Relaxed structures from a DFT study of the reaction SiH3* → SiH2* + H* (decomposition of an adsorbed fragment; the group's H moves to a surface Si atom that is three or more bonds from its site, and its Si atom bonds to a surface Si atom that is two bonds from its site) at the two atoms of one dimer (Si-SiH3 and Si-H) on otherwise clean Si(001)-2×1, with one P atom just under the site

They can include metastable forms and reference structures, such as a clean host or a free molecule. Learned potentials proposed many of the starting structures, and made any amorphous part.

A slab (H36PSi112, net moment 1 μB), relaxed in r2SCAN+rVV10 with the first 64 atoms held:
149
Lattice="15.3748 0 0 0 15.3748 0 0 0 25" pbc="T T F"
H 1.922 0.789 6
H 5.766 0.789 6
H 9.609 0.789 6
H 13.453 0.789 6
H 1.922 3.055 6
H 5.766 3.055 6
H 9.609 3.055 6
H 13.453 3.055 6
H 1.922 4.633 6
H 5.766 4.633 6
H 9.609 4.633 6
H 13.453 4.633 6
H 1.922 6.899 6
H 5.766 6.899 6
H 9.609 6.899 6
H 13.453 6.899 6
H 1.922 8.476 6
H 5.766 8.476 6
H 9.609 8.476 6
H 13.453 8.476 6
H 1.922 10.742 6
H 5.766 10.742 6
H 9.609 10.742 6
H 13.453 10.742 6
H 1.922 12.32 6
H 5.766 12.32 6
H 9.609 12.32 6
H 13.453 12.32 6
H 1.922 14.586 6
H 5.766 14.586 6
H 9.609 14.586 6
H 13.453 14.586 6
Si 1.922 1.922 6.968
Si 5.766 1.922 6.968
Si 9.609 1.922 6.968
Si 13.453 1.922 6.968
Si 1.922 5.766 6.968
Si 5.766 5.766 6.968
Si 9.609 5.766 6.968
Si 13.453 5.766 6.968
Si 1.922 9.609 6.968
Si 5.766 9.609 6.968
Si 9.609 9.609 6.968
Si 13.453 9.609 6.968
Si 1.922 13.453 6.968
Si 5.766 13.453 6.968
Si 9.609 13.453 6.968
Si 13.453 13.453 6.968
Si 0 1.922 8.327
Si 3.844 1.922 8.327
Si 7.687 1.922 8.327
Si 11.531 1.922 8.327
Si 0 5.766 8.327
Si 3.844 5.766 8.327
Si 7.687 5.766 8.327
Si 11.531 5.766 8.327
Si 0 9.609 8.327
Si 3.844 9.609 8.327
Si 7.687 9.609 8.327
Si 11.531 9.609 8.327
Si 0 13.453 8.327
Si 3.844 13.453 8.327
Si 7.687 13.453 8.327
Si 11.531 13.453 8.327
Si 3.86 0 9.689
Si 7.633 0.001 9.688
Si 11.543 -0.001 9.692
Si 15.305 0 9.685
Si 3.903 3.846 9.678
Si 7.674 3.841 9.675
Si 11.591 3.846 9.689
Si 15.353 3.844 9.688
Si 3.86 7.684 9.684
Si 7.638 7.689 9.671
Si 11.565 7.686 9.678
Si 15.315 7.687 9.683
Si 3.898 11.533 9.676
Si 7.671 11.532 9.682
Si 11.587 11.53 9.688
Si 15.347 11.531 9.689
Si 1.887 -0.001 10.942
Si 1.953 3.84 10.94
Si 9.626 3.823 10.946
Si 1.896 7.682 10.946
Si 9.592 7.694 10.924
Si 1.946 11.531 10.937
Si 9.58 0.007 10.964
Si 9.63 11.532 10.951
Si 5.742 0.004 11.142
Si 5.799 3.823 11.124
Si 5.755 7.701 11.124
Si 13.433 7.686 11.147
Si 5.787 11.547 11.123
Si 13.421 0.005 11.151
Si 13.479 3.841 11.15
Si 13.471 11.528 11.156
Si 9.67 5.766 12.217
Si 1.918 1.921 12.271
Si 9.591 1.922 12.3
Si 1.952 5.758 12.271
Si 1.92 9.61 12.264
Si 9.642 9.603 12.251
Si 1.923 13.45 12.268
Si 9.609 13.451 12.28
Si 5.787 5.762 12.503
Si 5.74 9.626 12.518
Si 5.768 13.455 12.549
Si 5.768 1.923 12.556
Si 13.431 1.924 12.568
Si 13.441 5.765 12.553
Si 13.436 9.604 12.567
Si 13.444 13.456 12.561
P 7.863 5.737 13.631
Si 7.779 9.554 13.719
Si 0.1 1.817 13.808
Si 7.791 1.894 13.8
Si 3.739 2.036 13.797
Si 11.402 2.069 13.83
Si 3.779 5.654 13.823
Si 11.396 5.677 13.802
Si 0.117 5.864 13.797
Si 0.107 9.502 13.8
Si 3.734 9.729 13.797
Si 11.39 9.653 13.812
Si 3.741 13.347 13.799
Si 11.414 13.367 13.818
Si 0.106 13.56 13.804
Si 7.788 13.57 13.812
Si 2.868 0.004 14.535
Si 10.529 0.033 14.533
Si 1.001 3.84 14.543
Si 2.878 7.689 14.53
Si 0.995 11.532 14.535
Si 8.7 11.545 14.552
Si 8.533 3.879 14.861
Si 8.408 7.605 14.901
Si 10.818 7.656 14.947
Si 8.307 0.041 15.217
Si 0.655 7.682 15.246
Si 10.91 11.513 15.224
Si 0.646 0 15.253
Si 3.232 3.837 15.275
Si 10.9 3.896 15.301
Si 3.222 11.537 15.267
H 11.233 7.639 16.381
H 5.84 7.011 16.601
Si 7.253 7.35 16.922
H 7.291 8.64 17.657
H 7.844 6.273 17.753

A slab (H36PSi112, net moment 1 μB), relaxed in r2SCAN+rVV10 with the first 64 atoms held:
149
Lattice="15.3748 0 0 0 15.3748 0 0 0 25" pbc="T T F"
H 1.922 0.789 6
H 5.766 0.789 6
H 9.609 0.789 6
H 13.453 0.789 6
H 1.922 3.055 6
H 5.766 3.055 6
H 9.609 3.055 6
H 13.453 3.055 6
H 1.922 4.633 6
H 5.766 4.633 6
H 9.609 4.633 6
H 13.453 4.633 6
H 1.922 6.899 6
H 5.766 6.899 6
H 9.609 6.899 6
H 13.453 6.899 6
H 1.922 8.476 6
H 5.766 8.476 6
H 9.609 8.476 6
H 13.453 8.476 6
H 1.922 10.742 6
H 5.766 10.742 6
H 9.609 10.742 6
H 13.453 10.742 6
H 1.922 12.32 6
H 5.766 12.32 6
H 9.609 12.32 6
H 13.453 12.32 6
H 1.922 14.586 6
H 5.766 14.586 6
H 9.609 14.586 6
H 13.453 14.586 6
Si 1.922 1.922 6.968
Si 5.766 1.922 6.968
Si 9.609 1.922 6.968
Si 13.453 1.922 6.968
Si 1.922 5.766 6.968
Si 5.766 5.766 6.968
Si 9.609 5.766 6.968
Si 13.453 5.766 6.968
Si 1.922 9.609 6.968
Si 5.766 9.609 6.968
Si 9.609 9.609 6.968
Si 13.453 9.609 6.968
Si 1.922 13.453 6.968
Si 5.766 13.453 6.968
Si 9.609 13.453 6.968
Si 13.453 13.453 6.968
Si 0 1.922 8.327
Si 3.844 1.922 8.327
Si 7.687 1.922 8.327
Si 11.531 1.922 8.327
Si 0 5.766 8.327
Si 3.844 5.766 8.327
Si 7.687 5.766 8.327
Si 11.531 5.766 8.327
Si 0 9.609 8.327
Si 3.844 9.609 8.327
Si 7.687 9.609 8.327
Si 11.531 9.609 8.327
Si 0 13.453 8.327
Si 3.844 13.453 8.327
Si 7.687 13.453 8.327
Si 11.531 13.453 8.327
Si 3.906 -0.001 9.68
Si 11.585 0.001 9.692
Si 15.35 0 9.691
Si 3.867 3.847 9.688
Si 7.641 3.843 9.681
Si 11.555 3.844 9.687
Si 15.319 3.844 9.682
Si 3.899 7.686 9.676
Si 7.66 7.69 9.666
Si 11.586 7.683 9.683
Si 15.356 7.686 9.687
Si 3.86 11.532 9.685
Si 7.631 11.53 9.686
Si 11.547 11.531 9.685
Si 15.31 11.533 9.681
Si 7.676 15.373 9.688
Si 1.951 0.004 10.938
Si 1.9 3.847 10.945
Si 1.952 7.689 10.943
Si 9.614 7.687 10.925
Si 1.889 11.536 10.939
Si 9.634 -0.001 10.965
Si 9.591 3.817 10.952
Si 9.586 11.526 10.952
Si 5.794 -0.001 11.134
Si 5.757 3.829 11.137
Si 13.435 3.832 11.14
Si 5.791 7.708 11.123
Si 13.473 7.683 11.14
Si 5.739 11.539 11.138
Si 13.424 11.537 11.14
Si 13.471 0.006 11.156
Si 9.63 5.761 12.225
Si 1.925 1.924 12.269
Si 9.623 1.911 12.303
Si 1.957 5.77 12.274
Si 1.917 9.614 12.265
Si 9.573 9.595 12.251
Si 9.599 13.444 12.284
Si 1.919 13.458 12.267
Si 5.775 1.912 12.548
Si 5.797 5.778 12.511
Si 13.462 5.755 12.538
Si 5.757 9.619 12.541
Si 13.455 9.61 12.538
Si 13.438 1.927 12.576
Si 5.767 13.458 12.551
Si 13.444 13.453 12.561
P 7.85 5.721 13.659
Si 3.747 1.813 13.794
Si 11.402 1.876 13.827
Si 0.11 2.032 13.804
Si 7.787 2.067 13.806
Si 0.124 5.652 13.801
Si 11.41 5.743 13.767
Si 3.785 5.877 13.826
Si 3.734 9.509 13.795
Si 7.792 9.646 13.768
Si 11.405 9.568 13.755
Si 0.104 9.719 13.804
Si 0.105 13.351 13.805
Si 7.787 13.361 13.814
Si 3.738 13.567 13.798
Si 11.415 13.567 13.822
Si 1.002 0.003 14.536
Si 8.661 0.037 14.547
Si 2.879 3.843 14.537
Si 0.994 7.687 14.53
Si 2.853 11.539 14.533
Si 10.484 11.56 14.536
Si 10.635 3.839 14.865
Si 8.318 7.624 14.894
Si 10.728 7.654 14.965
Si 10.88 0.024 15.225
Si 8.243 3.963 15.217
Si 8.272 11.492 15.222
Si 3.227 0.004 15.263
Si 0.653 3.844 15.266
Si 3.218 7.7 15.261
Si 0.629 11.534 15.262
H 11.201 7.668 16.379
H 6.046 6.574 16.823
Si 7.329 7.3 17.001
H 7.06 8.643 17.577
H 8.222 6.544 17.911

A slab (H38PSi112, net moment 1 μB), relaxed in r2SCAN+rVV10 with the first 64 atoms held:
151
Lattice="15.3748 0 0 0 15.3748 0 0 0 25" pbc="T T F"
H 1.922 0.789 6
H 5.766 0.789 6
H 9.609 0.789 6
H 13.453 0.789 6
H 1.922 3.055 6
H 5.766 3.055 6
H 9.609 3.055 6
H 13.453 3.055 6
H 1.922 4.633 6
H 5.766 4.633 6
H 9.609 4.633 6
H 13.453 4.633 6
H 1.922 6.899 6
H 5.766 6.899 6
H 9.609 6.899 6
H 13.453 6.899 6
H 1.922 8.476 6
H 5.766 8.476 6
H 9.609 8.476 6
H 13.453 8.476 6
H 1.922 10.742 6
H 5.766 10.742 6
H 9.609 10.742 6
H 13.453 10.742 6
H 1.922 12.32 6
H 5.766 12.32 6
H 9.609 12.32 6
H 13.453 12.32 6
H 1.922 14.586 6
H 5.766 14.586 6
H 9.609 14.586 6
H 13.453 14.586 6
Si 1.922 1.922 6.968
Si 5.766 1.922 6.968
Si 9.609 1.922 6.968
Si 13.453 1.922 6.968
Si 1.922 5.766 6.968
Si 5.766 5.766 6.968
Si 9.609 5.766 6.968
Si 13.453 5.766 6.968
Si 1.922 9.609 6.968
Si 5.766 9.609 6.968
Si 9.609 9.609 6.968
Si 13.453 9.609 6.968
Si 1.922 13.453 6.968
Si 5.766 13.453 6.968
Si 9.609 13.453 6.968
Si 13.453 13.453 6.968
Si 0 1.922 8.327
Si 3.844 1.922 8.327
Si 7.687 1.922 8.327
Si 11.531 1.922 8.327
Si 0 5.766 8.327
Si 3.844 5.766 8.327
Si 7.687 5.766 8.327
Si 11.531 5.766 8.327
Si 0 9.609 8.327
Si 3.844 9.609 8.327
Si 7.687 9.609 8.327
Si 11.531 9.609 8.327
Si 0 13.453 8.327
Si 3.844 13.453 8.327
Si 7.687 13.453 8.327
Si 11.531 13.453 8.327
Si 3.885 0 9.695
Si 7.657 0.002 9.698
Si 11.556 0.007 9.71
Si 15.344 0.001 9.696
Si 3.858 3.842 9.678
Si 7.645 3.84 9.666
Si 11.594 3.837 9.664
Si 15.352 3.844 9.684
Si 3.882 7.69 9.665
Si 7.661 7.692 9.661
Si 11.608 7.693 9.665
Si 15.354 7.688 9.672
Si 3.862 11.53 9.695
Si 7.638 11.53 9.696
Si 11.54 11.524 9.703
Si 15.328 11.529 9.691
Si 9.62 3.795 10.89
Si 1.938 7.691 10.932
Si 9.636 7.732 10.888
Si 9.595 0.015 11.004
Si 1.922 3.846 10.977
Si 1.904 11.529 10.971
Si 9.578 11.517 10.993
Si 1.931 15.372 10.967
Si 5.753 3.803 11.104
Si 13.464 3.836 11.126
Si 5.776 7.728 11.095
Si 13.482 7.694 11.132
Si 5.748 11.541 11.149
Si 13.431 11.526 11.142
Si 13.453 0.004 11.158
Si 5.777 15.366 11.155
Si 9.729 5.764 12.078
Si 1.906 1.919 12.294
Si 9.57 1.957 12.325
Si 1.946 5.787 12.261
Si 1.89 9.594 12.261
Si 9.56 9.574 12.314
Si 1.905 13.452 12.297
Si 9.557 13.451 12.317
Si 5.759 5.769 12.414
Si 13.526 5.763 12.511
Si 5.763 9.611 12.55
Si 5.73 1.923 12.562
Si 13.458 1.935 12.563
Si 13.473 9.604 12.554
Si 5.745 13.447 12.579
Si 13.46 13.446 12.556
P 7.891 5.77 13.395
Si 11.453 5.768 13.68
Si 3.714 1.799 13.818
Si 0.104 2.021 13.822
Si 7.738 2.007 13.835
Si 11.405 1.97 13.797
Si 0.169 5.717 13.793
Si 3.789 5.803 13.785
Si 3.724 9.579 13.756
Si 11.418 9.553 13.781
Si 0.129 9.654 13.806
Si 0.098 13.353 13.822
Si 7.767 13.373 13.841
Si 11.422 13.468 13.794
Si 3.715 13.561 13.821
Si 7.763 9.592 13.854
Si 2.845 3.815 14.548
Si 10.464 11.506 14.604
Si 2.815 11.559 14.561
Si 0.943 15.373 14.592
Si 8.376 0.015 14.919
Si 10.674 0.028 14.867
Si 10.767 3.928 14.947
Si 8.359 4.09 14.909
Si 8.338 7.473 14.891
Si 10.746 7.611 14.936
Si 0.684 7.684 14.977
Si 3.091 7.696 15.012
Si 0.624 3.873 15.23
Si 0.593 11.503 15.236
Si 8.242 11.482 15.24
Si 3.184 15.369 15.275
H 11.228 4.015 16.363
H 6.082 5.772 16.406
Si 7.574 5.784 16.424
H 11.213 7.543 16.352
H 0.18 7.668 16.382
H 3.653 7.702 16.394
H 8.037 5.789 17.837

A slab (H36PSi112, net moment 1 μB), relaxed in r2SCAN+rVV10 with the first 64 atoms held:
149
Lattice="15.3748 0 0 0 15.3748 0 0 0 25" pbc="T T F"
H 1.922 0.789 6
H 5.766 0.789 6
H 9.609 0.789 6
H 13.453 0.789 6
H 1.922 3.055 6
H 5.766 3.055 6
H 9.609 3.055 6
H 13.453 3.055 6
H 1.922 4.633 6
H 5.766 4.633 6
H 9.609 4.633 6
H 13.453 4.633 6
H 1.922 6.899 6
H 5.766 6.899 6
H 9.609 6.899 6
H 13.453 6.899 6
H 1.922 8.476 6
H 5.766 8.476 6
H 9.609 8.476 6
H 13.453 8.476 6
H 1.922 10.742 6
H 5.766 10.742 6
H 9.609 10.742 6
H 13.453 10.742 6
H 1.922 12.32 6
H 5.766 12.32 6
H 9.609 12.32 6
H 13.453 12.32 6
H 1.922 14.586 6
H 5.766 14.586 6
H 9.609 14.586 6
H 13.453 14.586 6
Si 1.922 1.922 6.968
Si 5.766 1.922 6.968
Si 9.609 1.922 6.968
Si 13.453 1.922 6.968
Si 1.922 5.766 6.968
Si 5.766 5.766 6.968
Si 9.609 5.766 6.968
Si 13.453 5.766 6.968
Si 1.922 9.609 6.968
Si 5.766 9.609 6.968
Si 9.609 9.609 6.968
Si 13.453 9.609 6.968
Si 1.922 13.453 6.968
Si 5.766 13.453 6.968
Si 9.609 13.453 6.968
Si 13.453 13.453 6.968
Si 0 1.922 8.327
Si 3.844 1.922 8.327
Si 7.687 1.922 8.327
Si 11.531 1.922 8.327
Si 0 5.766 8.327
Si 3.844 5.766 8.327
Si 7.687 5.766 8.327
Si 11.531 5.766 8.327
Si 0 9.609 8.327
Si 3.844 9.609 8.327
Si 7.687 9.609 8.327
Si 11.531 9.609 8.327
Si 0 13.453 8.327
Si 3.844 13.453 8.327
Si 7.687 13.453 8.327
Si 11.531 13.453 8.327
Si 3.906 0.001 9.689
Si 7.669 0.001 9.697
Si 11.552 0.007 9.711
Si 15.339 0.002 9.696
Si 3.864 3.841 9.681
Si 7.654 3.838 9.669
Si 11.585 3.836 9.666
Si 15.338 3.844 9.683
Si 3.882 7.691 9.669
Si 7.664 7.693 9.661
Si 11.602 7.694 9.669
Si 15.346 7.686 9.682
Si 3.866 11.531 9.693
Si 7.639 11.53 9.691
Si 11.533 11.524 9.698
Si 15.32 11.529 9.686
Si 1.945 0 10.938
Si 9.621 3.794 10.906
Si 1.937 7.688 10.938
Si 9.633 7.718 10.896
Si 9.599 0.025 11.013
Si 1.914 3.846 10.964
Si 1.898 11.53 10.958
Si 9.574 11.512 10.99
Si 5.762 3.805 11.106
Si 13.456 3.838 11.129
Si 5.778 7.726 11.095
Si 13.47 7.679 11.145
Si 5.753 11.542 11.147
Si 13.425 11.524 11.134
Si 5.793 0.002 11.157
Si 13.449 0.015 11.161
Si 9.747 5.759 12.101
Si 1.92 1.914 12.277
Si 1.934 5.78 12.275
Si 1.88 9.598 12.267
Si 9.549 9.568 12.307
Si 9.561 13.448 12.305
Si 1.917 13.46 12.276
Si 9.593 1.958 12.351
Si 5.79 5.77 12.417
Si 13.462 5.749 12.538
Si 5.774 9.614 12.548
Si 13.446 9.605 12.546
Si 13.449 13.444 12.542
Si 5.772 1.927 12.578
Si 13.418 1.943 12.573
Si 5.765 13.455 12.576
P 7.905 5.76 13.402
Si 3.73 9.582 13.75
Si 3.737 1.792 13.809
Si 0.092 2.024 13.799
Si 11.394 2.092 13.846
Si 0.127 5.697 13.786
Si 11.412 5.657 13.754
Si 3.806 5.804 13.775
Si 11.403 9.531 13.784
Si 0.099 9.671 13.801
Si 0.094 13.356 13.804
Si 7.784 13.378 13.846
Si 11.423 13.474 13.797
Si 3.73 13.579 13.818
Si 7.775 2.05 13.875
Si 7.766 9.574 13.864
Si 0.981 0.004 14.542
Si 2.845 3.809 14.523
Si 2.802 11.573 14.532
Si 10.449 11.502 14.566
Si 10.701 0.071 14.806
Si 8.416 0.026 14.895
Si 8.51 4.106 14.937
Si 8.34 7.459 14.9
Si 10.75 7.577 14.933
Si 0.689 7.681 14.895
Si 3.075 7.693 14.997
Si 0.635 3.856 15.211
Si 0.59 11.521 15.227
Si 8.244 11.48 15.233
Si 3.206 0.002 15.286
Si 10.902 3.934 15.286
H 6.074 5.735 16.308
Si 7.566 5.754 16.408
H 11.203 7.57 16.355
H 3.629 7.703 16.38
H 7.942 5.806 17.845

A slab (H36PSi112, net moment 1 μB), relaxed in r2SCAN+rVV10 with the first 64 atoms held:
149
Lattice="15.3748 0 0 0 15.3748 0 0 0 25" pbc="T T F"
H 1.922 0.789 6
H 5.766 0.789 6
H 9.609 0.789 6
H 13.453 0.789 6
H 1.922 3.055 6
H 5.766 3.055 6
H 9.609 3.055 6
H 13.453 3.055 6
H 1.922 4.633 6
H 5.766 4.633 6
H 9.609 4.633 6
H 13.453 4.633 6
H 1.922 6.899 6
H 5.766 6.899 6
H 9.609 6.899 6
H 13.453 6.899 6
H 1.922 8.476 6
H 5.766 8.476 6
H 9.609 8.476 6
H 13.453 8.476 6
H 1.922 10.742 6
H 5.766 10.742 6
H 9.609 10.742 6
H 13.453 10.742 6
H 1.922 12.32 6
H 5.766 12.32 6
H 9.609 12.32 6
H 13.453 12.32 6
H 1.922 14.586 6
H 5.766 14.586 6
H 9.609 14.586 6
H 13.453 14.586 6
Si 1.922 1.922 6.968
Si 5.766 1.922 6.968
Si 9.609 1.922 6.968
Si 13.453 1.922 6.968
Si 1.922 5.766 6.968
Si 5.766 5.766 6.968
Si 9.609 5.766 6.968
Si 13.453 5.766 6.968
Si 1.922 9.609 6.968
Si 5.766 9.609 6.968
Si 9.609 9.609 6.968
Si 13.453 9.609 6.968
Si 1.922 13.453 6.968
Si 5.766 13.453 6.968
Si 9.609 13.453 6.968
Si 13.453 13.453 6.968
Si 0 1.922 8.327
Si 3.844 1.922 8.327
Si 7.687 1.922 8.327
Si 11.531 1.922 8.327
Si 0 5.766 8.327
Si 3.844 5.766 8.327
Si 7.687 5.766 8.327
Si 11.531 5.766 8.327
Si 0 9.609 8.327
Si 3.844 9.609 8.327
Si 7.687 9.609 8.327
Si 11.531 9.609 8.327
Si 0 13.453 8.327
Si 3.844 13.453 8.327
Si 7.687 13.453 8.327
Si 11.531 13.453 8.327
Si 3.879 0.001 9.688
Si 7.657 0.002 9.694
Si 11.556 0.006 9.71
Si 15.342 0.001 9.692
Si 3.857 3.842 9.678
Si 7.639 3.84 9.666
Si 11.594 3.837 9.662
Si 15.354 3.843 9.679
Si 3.873 7.689 9.671
Si 7.654 7.691 9.66
Si 11.608 7.694 9.668
Si 15.367 7.689 9.682
Si 3.861 11.53 9.693
Si 7.641 11.529 9.701
Si 11.54 11.525 9.704
Si 15.325 11.53 9.688
Si 9.618 3.796 10.884
Si 9.629 7.734 10.884
Si 1.926 -0.001 10.962
Si 9.593 0.01 11.002
Si 1.919 3.843 10.974
Si 1.942 7.691 10.966
Si 1.9 11.534 10.964
Si 9.582 11.52 11.002
Si 5.774 -0.001 11.139
Si 5.75 3.813 11.109
Si 13.467 3.835 11.119
Si 5.771 7.718 11.096
Si 13.488 7.695 11.131
Si 13.432 11.527 11.144
Si 13.455 0.004 11.156
Si 5.749 11.531 11.152
Si 9.73 5.765 12.075
Si 1.915 1.917 12.285
Si 9.578 1.957 12.316
Si 1.974 5.771 12.285
Si 1.912 9.613 12.282
Si 9.577 9.573 12.316
Si 1.909 13.455 12.284
Si 9.588 13.452 12.329
Si 5.74 5.769 12.437
Si 13.528 5.761 12.503
Si 5.727 1.923 12.553
Si 13.47 1.937 12.555
Si 5.723 9.599 12.553
Si 13.467 9.6 12.556
Si 13.468 13.449 12.558
Si 5.724 13.457 12.556
P 7.893 5.765 13.392
Si 11.459 5.763 13.672
Si 3.717 1.808 13.808
Si 0.115 2.031 13.817
Si 7.74 2.022 13.823
Si 11.416 1.972 13.783
Si 0.155 5.664 13.803
Si 3.786 5.873 13.834
Si 3.713 9.505 13.809
Si 7.738 9.502 13.823
Si 11.413 9.562 13.785
Si 0.112 9.71 13.817
Si 0.109 13.35 13.816
Si 11.435 13.449 13.807
Si 7.745 13.455 13.814
Si 3.711 13.562 13.812
Si 0.972 0.002 14.536
Si 2.893 3.845 14.53
Si 1.001 7.69 14.53
Si 2.854 11.534 14.53
Si 8.43 0.049 14.909
Si 10.74 0.029 14.882
Si 10.776 3.923 14.94
Si 8.369 4.088 14.904
Si 8.373 7.44 14.905
Si 10.78 7.606 14.939
Si 8.424 11.481 14.902
Si 10.734 11.5 14.89
Si 3.196 -0.001 15.274
Si 0.669 3.851 15.263
Si 3.225 7.695 15.276
Si 0.635 11.53 15.264
H 11.239 4.011 16.356
H 6.076 5.768 16.383
Si 7.566 5.765 16.426
H 11.239 7.519 16.356
H 8.018 5.764 17.842

A slab (H36PSi112, net moment 1 μB), relaxed in r2SCAN+rVV10 with the first 64 atoms held:
149
Lattice="15.3748 0 0 0 15.3748 0 0 0 25" pbc="T T F"
H 1.922 0.789 6
H 5.766 0.789 6
H 9.609 0.789 6
H 13.453 0.789 6
H 1.922 3.055 6
H 5.766 3.055 6
H 9.609 3.055 6
H 13.453 3.055 6
H 1.922 4.633 6
H 5.766 4.633 6
H 9.609 4.633 6
H 13.453 4.633 6
H 1.922 6.899 6
H 5.766 6.899 6
H 9.609 6.899 6
H 13.453 6.899 6
H 1.922 8.476 6
H 5.766 8.476 6
H 9.609 8.476 6
H 13.453 8.476 6
H 1.922 10.742 6
H 5.766 10.742 6
H 9.609 10.742 6
H 13.453 10.742 6
H 1.922 12.32 6
H 5.766 12.32 6
H 9.609 12.32 6
H 13.453 12.32 6
H 1.922 14.586 6
H 5.766 14.586 6
H 9.609 14.586 6
H 13.453 14.586 6
Si 1.922 1.922 6.968
Si 5.766 1.922 6.968
Si 9.609 1.922 6.968
Si 13.453 1.922 6.968
Si 1.922 5.766 6.968
Si 5.766 5.766 6.968
Si 9.609 5.766 6.968
Si 13.453 5.766 6.968
Si 1.922 9.609 6.968
Si 5.766 9.609 6.968
Si 9.609 9.609 6.968
Si 13.453 9.609 6.968
Si 1.922 13.453 6.968
Si 5.766 13.453 6.968
Si 9.609 13.453 6.968
Si 13.453 13.453 6.968
Si 0 1.922 8.327
Si 3.844 1.922 8.327
Si 7.687 1.922 8.327
Si 11.531 1.922 8.327
Si 0 5.766 8.327
Si 3.844 5.766 8.327
Si 7.687 5.766 8.327
Si 11.531 5.766 8.327
Si 0 9.609 8.327
Si 3.844 9.609 8.327
Si 7.687 9.609 8.327
Si 11.531 9.609 8.327
Si 0 13.453 8.327
Si 3.844 13.453 8.327
Si 7.687 13.453 8.327
Si 11.531 13.453 8.327
Si 3.888 0 9.691
Si 7.663 0.001 9.694
Si 11.567 0.007 9.706
Si 15.343 0.001 9.693
Si 3.854 3.842 9.676
Si 7.635 3.841 9.664
Si 11.587 3.835 9.667
Si 15.341 3.841 9.683
Si 3.884 7.691 9.674
Si 7.66 7.692 9.663
Si 11.614 7.693 9.665
Si 15.37 7.688 9.681
Si 3.859 11.529 9.693
Si 7.629 11.528 9.695
Si 11.535 11.525 9.704
Si 15.317 11.532 9.689
Si 9.608 3.794 10.889
Si 9.64 7.731 10.885
Si 1.932 -0.001 10.957
Si 9.607 0.01 10.992
Si 1.912 3.843 10.967
Si 1.949 7.693 10.961
Si 1.894 11.536 10.959
Si 9.569 11.514 10.991
Si 5.747 3.813 11.106
Si 13.455 3.826 11.133
Si 5.782 7.728 11.106
Si 13.492 7.693 11.128
Si 13.422 11.536 11.148
Si 5.785 15.365 11.145
Si 13.461 0.006 11.16
Si 5.742 11.531 11.153
Si 9.732 5.764 12.079
Si 1.913 1.918 12.28
Si 9.593 1.949 12.318
Si 1.974 5.771 12.278
Si 1.916 9.615 12.278
Si 9.56 9.572 12.314
Si 9.584 13.448 12.313
Si 1.909 13.456 12.281
Si 5.747 5.77 12.434
Si 5.73 1.92 12.547
Si 13.522 5.762 12.506
Si 13.469 9.603 12.545
Si 13.441 1.928 12.579
Si 5.748 9.61 12.57
Si 5.746 13.449 12.566
Si 13.446 13.456 12.567
P 7.894 5.775 13.392
Si 11.456 5.76 13.682
Si 3.72 1.804 13.804
Si 11.384 1.891 13.827
Si 0.109 2.025 13.811
Si 7.732 2.035 13.83
Si 0.154 5.664 13.8
Si 3.791 5.873 13.828
Si 3.722 9.514 13.805
Si 11.423 9.555 13.778
Si 0.111 9.712 13.814
Si 7.765 13.345 13.836
Si 0.101 13.353 13.81
Si 3.717 13.558 13.807
Si 11.414 13.559 13.829
Si 7.764 9.591 13.856
Si 0.978 0 14.539
Si 2.897 3.842 14.525
Si 1.005 7.692 14.528
Si 2.846 11.536 14.532
Si 8.653 0.011 14.605
Si 10.504 11.542 14.567
Si 10.793 3.897 14.934
Si 8.389 4.099 14.904
Si 8.345 7.471 14.895
Si 10.752 7.609 14.938
Si 10.877 0.033 15.223
Si 0.675 3.847 15.249
Si 8.293 11.477 15.239
Si 3.231 7.699 15.266
Si 0.625 11.534 15.26
Si 3.203 15.37 15.27
H 11.237 4.007 16.355
H 6.085 5.757 16.39
Si 7.575 5.775 16.423
H 11.224 7.549 16.352
H 8.036 5.771 17.836
